Relaxed structures: R-3c LaAlO3(01-12) on P43212 SiO2(001)

2 cells of LaAlO3(01-12) on 1 of SiO2(001), with [20-2-1] along [100]; the film is strained by −0.4% and −0.6% in the plane and +0.5% along its normal. The learned potential PET-MAD placed the film on the substrate, for up to three pairs of terminations. DFT then relaxed up to 6 Å on each side of the interface, with the rest of the substrate held and the rest of the film rigid, and the same atoms of each slab alone.

The interface (20 Al, 20 La, 114 O and 27 Si atoms), relaxed in r2SCAN+rVV10:
181
Lattice="7.5179 0 0 0 7.5179 0 0 0 51.84" pbc="T T F"
O 5.375 6.281 6.77
O 0.592 6.908 7.146
Si 6.454 6.85 7.685
Si 1.914 6.713 7.954
O 6.214 0.906 8.217
O 0.964 2.485 8.174
O 2.803 0.404 8.415
O 2.409 5.284 8.377
Si 7.017 2.239 8.51
O 6.764 6.007 9.098
O 6.081 3.348 9.173
O 3.204 2.929 9.39
Si 2.874 1.401 9.72
Si 3.009 4.482 9.688
Si 6.018 4.818 9.888
O 4.439 5.111 10.098
O 4.156 0.876 10.548
O 1.549 1.097 10.611
O 1.935 4.715 10.859
O 6.809 4.719 11.3
O 6.627 0.901 11.424
Si 0.643 0.648 11.877
Si 5.066 0.898 11.862
Si 0.752 5.071 11.899
O 0.88 6.628 12.302
O 4.701 7.082 12.679
O 4.783 2.212 12.754
O 1.024 1.547 13.149
O 0.942 4.195 13.224
O 4.639 4.649 13.601
Si 1.319 2.858 14.036
Si 4.401 3.117 14.026
Si 4.659 6.199 14.016
O 2.869 2.878 14.451
O 3.323 6.575 14.828
O 5.971 6.494 14.903
O 5.306 2.735 15.298
O 0.436 2.817 15.373
O 0.89 6.638 15.749
Si 6.617 2.44 16.184
Si 2.44 6.617 16.165
Si 6.876 6.876 16.175
O 6.638 0.89 16.6
O 2.817 0.436 16.977
O 2.735 5.306 17.051
O 6.494 5.971 17.447
O 6.575 3.323 17.521
O 2.878 2.869 17.898
Si 2.858 1.319 18.314
Si 3.117 4.401 18.323
Si 6.199 4.659 18.333
O 4.649 4.639 18.748
O 4.195 0.942 19.125
O 1.547 1.024 19.2
O 2.212 4.783 19.595
O 7.082 4.701 19.67
O 6.628 0.88 20.047
Si 5.076 0.676 20.447
Si 0.643 0.653 20.474
Si 0.899 5.096 20.468
O 0.892 6.643 20.901
O 4.848 6.726 21.064
O 4.624 1.706 21.587
O 1.031 1.564 21.751
O 0.929 4.206 21.791
O 4.716 4.279 21.79
Si 4.801 5.781 22.376
Si 1.349 2.896 22.594
Si 4.385 2.924 22.585
O 2.861 2.991 23.08
O 6.185 5.84 23.218
O 3.53 6.065 23.318
O 5.322 2.798 23.889
O 0.472 2.923 23.966
O 6.64 0.605 24.202
O 1.081 6.247 24.165
Si 7.027 6.549 24.4
Si 6.661 2.184 24.531
Si 2.626 6.695 24.541
O 2.992 0.707 24.736
O 6.609 6.064 25.875
O 2.949 5.932 25.951
O 6.668 2.41 26.089
La 1.018 4.229 26.345
La 4.721 0.417 26.358
O 4.72 2.238 27.918
O 2.851 4.137 27.909
O 1.015 5.994 27.922
Al 2.894 6.041 27.937
O 2.912 0.449 28.006
O 6.625 0.433 27.993
Al 6.642 2.309 27.973
O 1.052 2.375 28.002
O 6.712 4.207 28.04
O 4.774 6.141 28.041
Al 6.658 6.088 27.964
Al 2.894 2.31 28.17
La 0.996 0.406 29.784
La 4.805 4.216 29.796
O 2.82 6.002 29.85
La 4.79 0.414 29.931
O 6.577 2.276 29.863
O 2.966 2.37 29.938
La 1.003 4.2 29.929
O 6.726 6.122 29.881
O 2.97 0.421 31.711
O 1.005 2.223 31.683
O 6.723 4.191 31.709
O 4.771 5.984 31.672
Al 2.885 2.302 31.794
Al 6.652 2.314 31.777
Al 2.894 6.069 31.773
Al 6.648 6.065 31.784
O 6.574 0.43 31.854
O 4.771 2.382 31.87
O 2.815 4.189 31.854
O 1.012 6.141 31.87
La 1.003 0.429 33.67
La 4.769 0.434 33.671
O 2.794 2.237 33.67
O 6.741 2.388 33.671
La 1.01 4.193 33.671
La 4.762 4.188 33.67
O 6.553 5.996 33.67
O 2.982 6.146 33.671
O 6.717 0.436 35.488
O 4.763 2.24 35.472
O 2.958 4.195 35.488
O 1.004 5.998 35.472
Al 2.884 2.316 35.57
Al 6.642 2.316 35.57
Al 2.883 6.075 35.57
Al 6.642 6.075 35.57
O 2.808 0.437 35.652
O 1.005 2.389 35.668
O 6.567 4.196 35.652
O 4.764 6.148 35.668
La 1.003 0.441 37.469
La 4.755 0.436 37.469
O 6.546 2.244 37.468
O 2.975 2.395 37.469
La 0.996 4.195 37.469
La 4.761 4.2 37.469
O 2.787 6.003 37.468
O 6.734 6.154 37.469
O 2.951 0.443 39.286
O 0.996 2.247 39.27
O 6.71 4.202 39.286
O 4.755 6.006 39.27
O 6.56 0.444 39.45
Al 2.876 2.323 39.368
Al 6.635 2.323 39.368
O 2.801 4.203 39.45
Al 2.876 6.082 39.368
Al 6.635 6.082 39.368
O 4.757 2.396 39.467
O 0.998 6.155 39.467
La 4.749 0.449 41.228
O 2.764 2.223 41.203
La 0.99 4.207 41.228
O 6.523 5.982 41.203
La 0.977 0.433 41.347
O 6.738 2.412 41.319
La 4.736 4.192 41.347
O 2.979 6.171 41.319
Al 2.852 2.306 42.975
Al 6.611 6.065 42.975
O 6.608 0.401 43.076
O 4.71 2.274 43.063
O 2.849 4.16 43.076
O 0.951 6.033 43.063
O 2.938 0.506 43.289
O 1.056 2.418 43.296
Al 6.684 2.377 43.303
O 6.697 4.265 43.289
Al 2.925 6.136 43.303
O 4.815 6.177 43.296
La 4.916 0.613 44.829
La 1.157 4.372 44.829
O 6.407 2.109 45.104
O 2.648 5.868 45.104

The strained slab of R-3c LaAlO3(01-12) alone (20 Al, 20 La and 60 O atoms), relaxed in r2SCAN+rVV10:
100
Lattice="7.5179 0 0 0 7.5179 0 0 0 33.6" pbc="T T F"
O 6.906 2.533 7.251
O 3.147 6.292 7.251
La 4.658 0.291 7.538
La 0.899 4.05 7.538
O 4.713 2.207 9.041
Al 6.621 2.262 9.046
O 0.954 5.966 9.041
Al 2.862 6.021 9.046
O 6.589 0.352 9.053
O 2.83 4.111 9.053
O 2.92 0.46 9.296
O 1.061 2.337 9.312
O 6.679 4.219 9.296
O 4.82 6.096 9.312
Al 2.917 2.311 9.385
Al 6.675 6.07 9.385
La 1.036 0.429 11.011
O 6.541 2.202 11.034
La 4.795 4.188 11.011
O 2.782 5.961 11.034
La 4.781 0.414 11.13
La 1.022 4.173 11.13
O 3.021 2.406 11.157
O 6.78 6.165 11.157
O 2.968 0.417 12.904
O 1.014 2.22 12.877
O 6.727 4.176 12.904
O 4.773 5.979 12.877
Al 2.901 2.304 13.016
Al 6.652 2.297 12.98
Al 2.893 6.056 12.98
Al 6.66 6.063 13.016
O 6.583 0.423 13.079
O 4.779 2.375 13.096
O 2.824 4.182 13.079
O 1.02 6.134 13.096
La 1.011 0.422 14.896
La 4.777 0.427 14.897
O 2.802 2.23 14.896
O 6.749 2.381 14.897
La 1.018 4.186 14.897
La 4.77 4.181 14.896
O 6.561 5.989 14.896
O 2.99 6.139 14.897
O 6.725 0.429 16.714
O 4.771 2.233 16.698
O 2.966 4.188 16.714
O 1.012 5.992 16.698
Al 2.892 2.309 16.796
Al 6.651 2.309 16.796
Al 2.892 6.068 16.796
Al 6.651 6.068 16.796
O 2.817 0.43 16.878
O 1.013 2.382 16.894
O 6.575 4.189 16.878
O 4.772 6.141 16.894
La 1.011 0.434 18.695
La 4.763 0.429 18.694
O 6.554 2.237 18.694
O 2.983 2.388 18.695
La 1.004 4.188 18.694
La 4.77 4.193 18.695
O 2.795 5.996 18.694
O 6.742 6.147 18.695
O 2.959 0.436 20.512
O 1.005 2.24 20.496
O 6.718 4.195 20.512
O 4.764 5.999 20.496
Al 2.885 2.316 20.594
Al 6.644 2.316 20.594
Al 2.885 6.075 20.594
Al 6.644 6.075 20.594
O 6.568 0.438 20.676
O 4.765 2.389 20.692
O 2.809 4.196 20.676
O 1.006 6.148 20.692
O 2.773 2.216 22.428
O 6.532 5.975 22.428
La 4.757 0.442 22.454
O 6.747 2.405 22.544
La 0.998 4.201 22.454
O 2.988 6.164 22.544
La 0.985 0.427 22.573
La 4.744 4.186 22.573
Al 2.861 2.299 24.2
Al 6.62 6.058 24.2
O 6.617 0.394 24.302
O 4.719 2.267 24.289
O 2.858 4.153 24.302
O 0.96 6.026 24.289
O 2.947 0.5 24.515
O 1.065 2.411 24.522
Al 6.693 2.37 24.528
O 6.705 4.258 24.515
Al 2.934 6.129 24.528
O 4.824 6.17 24.522
La 4.925 0.606 26.055
La 1.166 4.365 26.055
O 6.415 2.102 26.33
O 2.656 5.861 26.33

The interface (20 Al, 20 La, 114 O and 27 Si atoms), relaxed in r2SCAN+rVV10:
181
Lattice="7.5179 0 0 0 7.5179 0 0 0 51.84" pbc="T T F"
O 5.362 2.46 6.636
O 1.408 6.568 6.942
O 4.327 6.55 6.957
Si 3.007 6.715 7.71
Si 6.203 2.048 7.812
Si 0.092 6.738 7.764
O 6.999 0.648 8.04
O 2.707 0.671 8.404
O 6.93 5.551 8.519
O 2.679 5.613 8.915
O 6.626 2.971 9.056
O 2.98 3.033 9.501
Si 6.444 4.473 9.659
Si 2.875 1.45 9.785
Si 3.311 4.554 9.934
O 4.925 4.738 10.091
O 4.233 0.964 10.537
O 1.582 1.106 10.694
O 7.46 4.637 10.884
O 2.582 4.826 11.361
O 6.636 0.861 11.477
Si 0.655 0.649 11.921
Si 5.082 0.899 11.905
Si 1.095 5.084 11.941
O 0.88 6.628 12.342
O 4.701 7.082 12.719
O 4.783 2.212 12.794
O 1.024 1.547 13.189
O 0.942 4.195 13.264
O 4.639 4.649 13.641
Si 1.319 2.858 14.075
Si 4.401 3.117 14.066
Si 4.659 6.199 14.056
O 2.869 2.878 14.491
O 5.971 6.494 14.943
O 3.323 6.575 14.868
O 5.306 2.735 15.338
O 0.436 2.817 15.412
O 0.89 6.638 15.79
Si 6.617 2.44 16.224
Si 2.44 6.617 16.205
Si 6.876 6.876 16.215
O 6.638 0.89 16.64
O 2.817 0.436 17.017
O 2.735 5.306 17.091
O 6.494 5.971 17.486
O 6.575 3.323 17.561
O 2.878 2.869 17.938
Si 2.858 1.319 18.354
Si 3.117 4.401 18.363
Si 6.199 4.659 18.373
O 4.649 4.639 18.788
O 4.195 0.942 19.165
O 1.547 1.024 19.24
O 2.212 4.783 19.635
O 7.082 4.701 19.71
O 6.628 0.88 20.087
Si 0.638 0.653 20.517
Si 5.081 0.935 20.504
Si 0.901 5.093 20.514
O 0.894 6.642 20.939
O 4.8 2.299 21.299
O 4.707 7.205 21.432
O 0.969 1.562 21.813
O 0.934 4.212 21.851
O 4.368 4.725 21.973
Si 4.367 3.223 22.529
Si 4.685 6.149 22.642
Si 1.334 2.886 22.654
O 2.881 2.889 23.036
O 6.135 5.983 23.352
O 3.566 6.549 23.711
O 5.366 3.043 23.778
O 0.488 2.948 24.052
O 1.006 6.558 24.227
O 6.437 0.766 24.35
Si 6.949 6.738 24.528
Si 6.58 2.364 24.587
Si 2.458 7.044 24.819
O 2.727 1.048 25.163
O 6.604 6.217 26.007
O 6.493 2.636 26.143
O 2.744 6.152 26.152
La 4.662 0.593 26.514
La 0.946 4.374 26.468
O 0.973 2.514 28.003
O 2.761 4.291 28.023
O 6.537 0.599 28.087
O 4.65 2.412 28.133
Al 6.588 2.471 28.086
Al 2.822 6.199 28.085
Al 6.571 6.242 28.098
O 4.702 6.285 28.086
O 2.861 0.604 28.212
O 6.653 4.36 28.175
O 0.931 6.16 28.172
Al 2.792 2.464 28.293
La 0.914 0.551 29.921
La 4.718 4.36 29.922
O 6.64 2.409 29.986
O 2.878 6.121 29.991
O 6.516 6.299 30.013
La 4.704 0.568 30.067
O 2.745 2.557 30.065
La 0.918 4.357 30.063
O 2.734 0.582 31.808
O 4.698 2.393 31.838
O 6.49 4.351 31.812
O 0.932 6.155 31.834
Al 2.816 2.465 31.924
Al 6.571 2.473 31.908
Al 2.81 6.226 31.907
Al 6.574 6.225 31.917
O 6.644 0.59 32.005
O 0.933 2.545 31.988
O 2.885 4.348 32.005
O 4.692 6.304 31.988
La 0.932 0.599 33.805
La 4.696 0.592 33.805
O 2.89 2.378 33.805
O 6.499 2.566 33.804
La 0.937 4.351 33.805
La 4.691 4.357 33.805
O 6.649 6.138 33.805
O 2.74 6.325 33.804
O 6.501 0.598 35.606
O 0.938 2.402 35.623
O 2.742 4.357 35.606
O 4.697 6.161 35.623
Al 2.818 2.477 35.704
Al 6.577 2.477 35.704
Al 2.818 6.236 35.704
Al 6.577 6.236 35.704
O 2.892 0.597 35.803
O 4.699 2.552 35.786
O 6.651 4.356 35.803
O 0.94 6.311 35.786
La 0.944 0.599 37.603
La 4.698 0.606 37.603
O 6.656 2.386 37.603
O 2.747 2.574 37.602
La 0.939 4.365 37.603
La 4.703 4.358 37.603
O 2.897 6.145 37.603
O 6.506 6.332 37.602
O 2.749 0.605 39.404
O 4.705 2.41 39.421
O 6.508 4.364 39.404
O 0.946 6.169 39.421
Al 2.826 2.484 39.502
Al 6.585 2.484 39.502
Al 2.826 6.243 39.502
Al 6.584 6.243 39.502
O 6.658 0.604 39.601
O 0.947 2.559 39.584
O 2.899 4.363 39.601
O 4.706 6.318 39.584
O 6.484 2.596 41.337
O 2.725 6.355 41.337
La 4.71 0.612 41.362
La 0.951 4.37 41.362
La 0.936 0.625 41.481
O 2.914 2.381 41.453
La 4.695 4.384 41.481
O 6.673 6.14 41.453
Al 6.567 2.508 43.109
Al 2.808 6.267 43.109
O 6.536 0.65 43.197
O 0.904 2.511 43.21
O 2.777 4.409 43.197
O 4.663 6.27 43.21
O 2.921 0.545 43.43
Al 2.879 2.435 43.437
O 4.768 2.422 43.423
O 6.68 4.304 43.43
O 1.009 6.181 43.423
Al 6.638 6.194 43.437
La 4.874 0.444 44.964
La 1.115 4.203 44.964
O 2.612 2.712 45.239
O 6.371 6.471 45.239
